Relaxed point defects in Zn3CdAs4O14 (P21)

Each is one defect in a periodic cell, named by the atoms that it adds and removes. Nearby atoms may have rearranged, and its site needn't be the most stable one. Unless it was free, the lattice is the bulk crystal's, which may come from another functional.

One O vacancy (As24Cd6O83Zn18), relaxed in r2SCAN:
131
Lattice="-7.2908 8.6952 -0.0891 -3.4553 -8.6952 -8.839 -7.2908 -17.3905 -0.0891" pbc="T T T"
As -11.228 -19.465 -8.843
As -11.213 -10.784 -8.834
As -11.229 -2.062 -8.836
O -11.934 -23.85 -8.693
O -11.929 -15.163 -8.655
O -11.908 -6.476 -8.671
Zn -13.264 -22.271 -8.483
O -11.83 -3.555 -8.472
O -11.815 -20.948 -8.4
Zn -13.25 -13.597 -8.448
Zn -5.951 -13.615 -8.384
O -11.829 -12.25 -8.387
O -14.835 -12.371 -8.204
O -7.539 -12.397 -8.108
O -7.569 -3.667 -8.129
O -11.615 -18.234 -7.767
Zn -13.008 -16.748 -7.801
O -11.569 -9.536 -7.771
Zn -12.974 -8.057 -7.824
O -14.589 -18.322 -7.698
O -14.518 -9.616 -7.736
O -4.323 -9.545 -7.66
O -7.298 -9.649 -7.598
Zn -5.686 -8.024 -7.633
O -9.664 -23.267 -7.463
O -9.625 -14.571 -7.474
O -9.627 -5.873 -7.477
O -14.19 -15.034 -7.269
O -6.864 -15.068 -7.214
O -6.879 -6.335 -7.234
As -14.925 -11.111 -7.096
As -7.693 -11.162 -6.972
As -7.731 -2.437 -6.988
As -15.666 -14.995 -6.468
As -8.327 -14.985 -6.394
As -8.331 -6.272 -6.388
O -9.159 -19.712 -6.306
O -9.226 -11.123 -6.286
O -9.247 -2.378 -6.278
O -12.001 -16.393 -5.933
O -11.978 -7.716 -5.926
Cd -10.418 -17.897 -5.838
O -13.848 -11.673 -5.849
O -6.558 -11.678 -5.755
Cd -10.38 -9.226 -5.82
O -4.74 -7.661 -5.839
O -6.586 -2.981 -5.78
Cd -10.483 -0.483 -5.753
O -8.686 -16.477 -5.719
O -8.681 -7.764 -5.717
O -8.691 0.902 -5.702
O -15.943 -13.747 -5.372
O -8.538 -13.718 -5.329
O -8.545 -4.99 -5.344
Zn -10.015 -21.069 -5.15
Zn -10.172 -12.534 -5.146
Zn -10.176 -3.827 -5.145
O -11.661 -13.783 -4.993
O -11.641 -5.108 -4.975
O -4.177 -2.368 -4.871
O -11.476 -10.949 -4.835
O -11.477 -2.274 -4.826
As -12.248 -15.293 -4.692
As -12.238 -6.617 -4.69
As -4.917 -6.377 -4.693
As -13.092 -10.968 -4.409
As -5.786 -2.316 -4.361
O -13.868 -15.301 -4.265
As -5.805 -10.982 -4.313
O -6.566 -15.308 -4.174
O -6.555 -6.591 -4.2
O -13.707 -9.465 -4.123
O -6.401 -9.484 -4.002
O -6.336 -0.799 -4.025
Zn -7.873 -16.882 -3.88
Zn -7.806 -8.151 -3.89
Zn -7.841 0.49 -3.862
O -9.536 -18.058 -3.69
O -9.478 -9.342 -3.681
O -9.473 -0.68 -3.671
O -11.484 -15.996 -3.264
O -9.338 -12.11 -3.315
O -9.324 -3.434 -3.301
Cd -7.648 -13.591 -3.18
O -13.362 -12.068 -3.176
O -11.49 -7.313 -3.244
O -4.182 -7.276 -3.214
Cd -7.638 -4.918 -3.188
O -5.963 -3.462 -3.154
O -2.031 -3.398 -3.198
O -6.053 -12.087 -3.078
Cd -7.654 3.785 -3.131
O -8.82 -15.471 -2.741
O -8.82 -6.772 -2.723
O -8.799 1.909 -2.716
As -9.699 -10.621 -2.635
As -9.689 -1.952 -2.615
As -2.406 -1.913 -2.504
As -10.346 -15.501 -2.037
As -10.347 -6.798 -2.035
As -3.075 -6.812 -1.996
O -11.173 -10.708 -1.824
O -11.164 -2.031 -1.808
O -3.884 -2.029 -1.719
O -8.427 -10.223 -1.521
O -8.409 -1.539 -1.517
O -10.735 -13.975 -1.432
O -10.743 -5.284 -1.406
O -1.123 -1.478 -1.433
Zn -12.348 -12.391 -1.312
O -3.431 -5.282 -1.347
Zn -12.341 -3.707 -1.317
O -6.432 -13.888 -1.232
O -6.447 -5.189 -1.223
Zn -5.022 -3.746 -1.202
O -6.414 3.492 -1.234
O -10.506 -8.021 -0.886
O -10.504 0.674 -0.913
O -3.208 0.662 -0.81
Zn -12.085 -9.247 -0.665
O -13.517 -7.908 -0.665
Zn -4.79 -9.234 -0.607
O -6.24 -7.916 -0.569
O -6.211 0.78 -0.593
Zn -4.788 -0.563 -0.547
O -6.112 -2.151 -0.356
O -6.121 -10.81 -0.34
O -6.125 6.585 -0.346
As -6.827 -15.122 -0.168
As -6.821 -6.428 -0.156
As -6.801 2.26 -0.159
